Relaxed crystal structures

MgNiF5 (C2/c), relaxed in r2SCAN+U:
{"group": "C2/c", "cell": {"a": 8.341, "b": 5.854, "c": 7.426, "beta": 117.36}, "sites": [["Mg", "4e", 0, 0.466, 0.25], ["Ni", "4a", 0, 0, 0], ["F", "4e", 0, 0.1221, 0.25], ["F", "8f", 0.0265, 0.3012, 0.9583], ["F", "8f", 0.239, 0.0382, 0.635]]}

KMgNiF6 (P42/mmc), relaxed in r2SCAN+U:
{"group": "P4_2/mmc", "cell": {"a": 5.505, "c": 7.837}, "sites": [["K", "2c", 0, 0.5, 0], ["Ni", "2e", 0, 0, 0.25], ["Mg", "2f", 0.5, 0.5, 0.25], ["F", "2a", 0, 0, 0], ["F", "2b", 0.5, 0.5, 0], ["F", "8n", 0.2408, 0.2408, 0.25]]}

K2Ni3F9 (Cmmm), relaxed in r2SCAN+U:
{"group": "Cmmm", "cell": {"a": 5.561, "b": 16.571, "c": 3.937}, "sites": [["K", "4j", 0, 0.1641, 0.5], ["Ni", "2a", 0, 0, 0], ["Ni", "4i", 0, 0.3371, 0], ["F", "2d", 0, 0, 0.5], ["F", "4j", 0, 0.331, 0.5], ["F", "8p", 0.2385, 0.0851, 0], ["F", "4e", 0.25, 0.25, 0]]}

K2NiF5 (Cmc21), relaxed in r2SCAN+U:
{"group": "Cmc2_1", "cell": {"a": 8.171, "b": 11.162, "c": 5.708}, "sites": [["K", "8b", 0.2408, 0.8562, 0.25], ["Ni", "4a", 0, 0.121, 0.2514], ["F", "4a", 0, 1.0003, 0.9716], ["F", "4a", 0, 0.2426, 0.4894], ["F", "4a", 0, 0.237, 0.0295], ["F", "8b", 0.2205, 0.1142, 0.2461]]}

K2NiF5 (Pbam), relaxed in r2SCAN+U:
{"group": "Pbam", "cell": {"a": 6.184, "b": 9.706, "c": 3.899}, "sites": [["K", "4h", 0.385, 0.1616, 0.5], ["Ni", "2a", 0, 0, 0], ["F", "2b", 0, 0, 0.5], ["F", "4g", 0.2872, 0.9628, 0], ["F", "4g", 0.0665, 0.1838, 0]]}
